Relaxed surfaces of CaVO3 (Pnma)

Miller indices refer to the conventional cell with roughly a = 5.4 Å, b = 7.6 Å, c = 5.3 Å. A slab's termination, or an adsorbate's site, needn't be the most stable one. Unless it was free, the lattice is the bulk crystal's, which may come from another functional.

A (121) slab with H added as an adsorbate (12 Ca, 1 H, 36 O and 12 V atoms, net moment 1 μB), relaxed in r2SCAN+U with the first 16 atoms held:
61
Lattice="7.494 0 0 -0.0088 10.7223 0 0 0 22.7839" pbc="T T F"
O 3.689 1.792 6.429
O 3.813 7.144 6.379
O 7.341 9.341 6.404
O 7.363 3.988 6.479
O 1.957 5.296 7.139
Ca 1.847 2.912 7.275
O 1.849 0.017 7.39
V 3.63 5.778 7.382
Ca 5.691 8.053 7.436
Ca 1.962 8.384 7.365
V 7.384 10.7 7.425
V 3.678 0.415 7.477
O 5.736 0.651 7.495
Ca 5.53 2.963 7.462
V 7.483 5.343 7.543
O 5.57 5.528 7.685
O 0.229 7.125 8.222
O 4.013 9.391 8.239
O 3.557 3.868 8.501
O 0.319 1.867 8.681
O 3.504 6.652 9.001
O 3.548 1.216 9.12
O 7.336 9.888 9.069
O 0.163 4.515 9.166
O 5.593 2.803 9.846
Ca 5.557 0.314 9.933
O 5.62 7.949 10.019
V 0.052 8.244 10.04
Ca 1.69 0.3 10.077
V 3.748 2.869 10.076
Ca 5.699 5.549 10.102
V 3.767 8.198 10.066
O 1.982 8.657 10.056
V 0.002 2.871 10.162
Ca 2.031 5.401 10.196
O 1.932 2.868 10.515
O 3.971 4.465 11.109
O 0.275 6.658 11.081
O 7.241 1.26 11.248
O 4.147 9.765 11.229
O 3.554 7.112 11.677
O 3.956 1.779 11.833
O 7.272 3.917 11.782
O 7.399 9.374 11.939
V 3.846 0.101 12.646
O 2.022 0.154 12.649
Ca 5.554 8.185 12.639
Ca 1.856 8.309 12.635
O 1.886 5.207 12.679
V 3.88 5.334 12.699
V 0.124 5.774 12.671
O 5.645 5.87 12.659
V 7.464 0.337 12.811
Ca 1.973 2.879 12.82
Ca 5.7 2.735 12.923
O 5.544 0.271 13.288
O 3.941 4.013 13.79
O 0.188 7.073 13.752
O 3.713 9.044 13.842
O 0.231 1.674 13.861
H 3.777 9.291 14.768

A (121) slab with H added as an adsorbate (12 Ca, 1 H, 36 O and 12 V atoms, net moment 1 μB), relaxed in r2SCAN+U with the first 16 atoms held:
61
Lattice="7.494 0 0 -0.0088 10.7223 0 0 0 22.7839" pbc="T T F"
O 3.689 1.792 6.429
O 3.813 7.144 6.379
O 7.341 9.341 6.404
O 7.363 3.988 6.479
O 1.957 5.296 7.139
Ca 1.847 2.912 7.275
O 1.849 0.017 7.39
V 3.63 5.778 7.382
Ca 5.691 8.053 7.436
Ca 1.962 8.384 7.365
V 7.384 10.7 7.425
V 3.678 0.415 7.477
O 5.736 0.651 7.495
Ca 5.53 2.963 7.462
V 7.483 5.343 7.543
O 5.57 5.528 7.685
O 0.221 7.117 8.208
O 4.003 9.391 8.214
O 0.326 1.847 8.606
O 3.555 3.837 8.6
O 3.511 6.605 9.009
O 3.544 1.245 9.099
O 7.314 9.871 9.065
O 0.165 4.538 9.174
Ca 5.543 0.342 9.916
O 5.674 2.904 9.875
Ca 1.678 0.304 10.019
O 5.606 7.946 9.989
V 0.032 8.237 10.038
O 1.957 8.622 10.015
V 0.002 2.881 10.123
V 3.727 2.898 10.112
Ca 5.649 5.552 10.108
V 3.75 8.193 10.053
Ca 2.012 5.455 10.282
O 1.824 2.921 10.563
O 0.203 6.647 11.131
O 7.251 1.265 11.224
O 3.94 4.457 11.176
O 4.113 9.775 11.171
O 3.565 7.146 11.614
O 3.974 1.754 11.653
O 7.258 3.989 12.048
O 7.398 9.349 11.954
V 3.8 0.09 12.592
O 1.995 0.23 12.596
Ca 5.516 8.189 12.648
V 0.06 5.752 12.736
Ca 1.815 8.184 12.651
V 7.455 0.33 12.765
V 3.849 5.268 12.811
O 1.92 5.363 12.788
O 5.51 5.878 12.846
Ca 5.649 2.693 12.945
Ca 1.832 2.926 12.869
O 5.489 0.266 13.213
O 3.826 3.826 13.795
O 0.076 7.066 13.818
O 3.637 9.087 13.796
O 0.162 1.592 13.902
H 3.671 9.337 14.723

A (121) slab (12 Ca, 36 O and 12 V atoms, net moment 2 μB), relaxed in r2SCAN+U with the first 16 atoms held:
60
Lattice="7.494 0 0 -0.0088 10.7223 0 0 0 22.7839" pbc="T T F"
O 3.689 1.792 6.429
O 3.813 7.144 6.379
O 7.341 9.341 6.404
O 7.363 3.988 6.479
O 1.957 5.296 7.139
Ca 1.847 2.912 7.275
O 1.849 0.017 7.39
V 3.63 5.778 7.382
Ca 5.691 8.053 7.436
Ca 1.962 8.384 7.365
V 7.384 10.7 7.425
V 3.678 0.415 7.477
O 5.736 0.651 7.495
Ca 5.53 2.963 7.462
V 7.483 5.343 7.543
O 5.57 5.528 7.685
O 0.218 7.118 8.209
O 3.993 9.381 8.202
O 0.315 1.847 8.584
O 3.562 3.836 8.606
O 3.523 6.591 9.024
O 3.56 1.241 9.104
O 7.32 9.865 9.063
O 0.145 4.542 9.174
Ca 5.576 0.371 9.906
O 5.675 2.892 9.884
Ca 1.698 0.29 10.004
O 5.602 7.979 9.995
V 0.029 8.231 10.045
V 3.749 8.173 10.039
O 1.951 8.588 10.004
V 0.008 2.877 10.11
V 3.732 2.883 10.143
Ca 5.638 5.547 10.096
Ca 1.997 5.437 10.266
O 1.811 2.952 10.536
O 0.174 6.629 11.13
O 4.03 9.852 11.086
O 7.294 1.251 11.177
O 3.927 4.485 11.168
O 3.605 7.199 11.643
O 3.925 1.81 11.68
O 7.409 9.314 11.961
O 7.256 3.966 12.063
O 2 0.292 12.504
V 3.776 10.64 12.583
V 7.48 0.323 12.716
V 0.055 5.716 12.732
Ca 1.801 8.129 12.69
Ca 5.569 8.145 12.737
Ca 1.861 2.864 12.846
V 3.843 5.257 12.818
O 1.919 5.389 12.764
O 5.507 5.848 12.871
O 5.488 0.275 13.043
Ca 5.626 2.675 12.959
O 3.617 9.296 13.614
O 3.803 3.825 13.8
O 0.049 7.044 13.818
O 0.137 1.556 13.882
